Relaxed point defects in NiRu3Sb8 (P2/m)

Each is one defect in a periodic cell, named by the atoms that it adds and removes. Nearby atoms may have rearranged, and its site needn't be the most stable one. Unless it was free, the lattice is the bulk crystal's, which may come from another functional.

One Ni vacancy (Ni5Ru18Sb48, net moment 1.9 μB), relaxed in r2SCAN:
71
Lattice="0.0064 0 -13.2679 5.8816 -9.9052 -13.2708 -5.8816 -9.9052 13.2708" pbc="T T T"
Sb 4.027 -11.557 -20.856
Sb 4.027 -8.254 -20.856
Sb 4.789 -9.905 -17.523
Ru 2.954 -11.548 -16.529
Ru 2.954 -8.262 -16.529
Sb 1.089 -16.524 -15.618
Sb 1.084 -13.207 -15.622
Sb 1.078 -9.905 -15.629
Sb 1.084 -6.604 -15.622
Sb 1.089 -3.286 -15.618
Sb 4.093 -11.451 -14.157
Sb 4.093 -8.359 -14.157
Sb 1.786 -14.895 -12.389
Sb 1.797 -11.559 -12.382
Sb 1.797 -8.251 -12.382
Sb 1.786 -4.915 -12.389
Sb 4.783 -9.905 -10.894
Ru 2.924 -14.869 -10.013
Ru 2.916 -11.565 -10.001
Ru 2.916 -8.245 -10.001
Ru 2.924 -4.942 -10.013
Sb 1.1 -16.517 -9.029
Sb 1.097 -13.217 -9.023
Sb 1.099 -9.905 -9.021
Sb 1.097 -6.593 -9.023
Sb 1.1 -3.294 -9.029
Sb -1.852 -14.858 -7.589
Sb -1.848 -11.558 -7.585
Sb -1.848 -8.252 -7.585
Sb -1.852 -4.952 -7.589
Ru 0.003 -16.511 -6.634
Ru 0.003 -13.212 -6.634
Ru 0.003 -9.905 -6.634
Ru 0.003 -6.598 -6.634
Ru 0.003 -3.299 -6.634
Ru 0.003 0 -6.634
Sb 1.859 -14.858 -5.679
Sb 1.855 -11.558 -5.683
Sb 1.855 -8.252 -5.683
Sb 1.859 -4.952 -5.679
Sb -1.094 -16.517 -4.239
Sb -1.091 -13.217 -4.245
Sb -1.092 -9.905 -4.247
Sb -1.091 -6.593 -4.245
Sb -1.094 -3.294 -4.239
Ru -2.918 -14.869 -3.255
Ru -2.91 -11.565 -3.267
Ru -2.91 -8.245 -3.267
Ru -2.918 -4.942 -3.255
Sb -4.777 -9.905 -2.373
Sb -1.78 -14.895 -0.879
Sb -1.79 -11.559 -0.886
Sb -1.79 -8.251 -0.886
Sb -1.78 -4.915 -0.879
Ni 0 -16.594 0
Ni 0 -13.198 0
Ni 0 -9.905 0
Ni 0 -6.612 0
Ni 0 -3.216 0
Sb -4.087 -11.451 0.889
Sb -4.087 -8.359 0.889
Sb -1.083 -16.524 2.35
Sb -1.078 -13.207 2.354
Sb -1.072 -9.905 2.361
Sb -1.078 -6.604 2.354
Sb -1.083 -3.286 2.35
Ru -2.948 -11.548 3.261
Ru -2.948 -8.262 3.261
Sb -4.782 -9.905 4.255
Sb -4.021 -11.557 7.588
Sb -4.021 -8.254 7.588
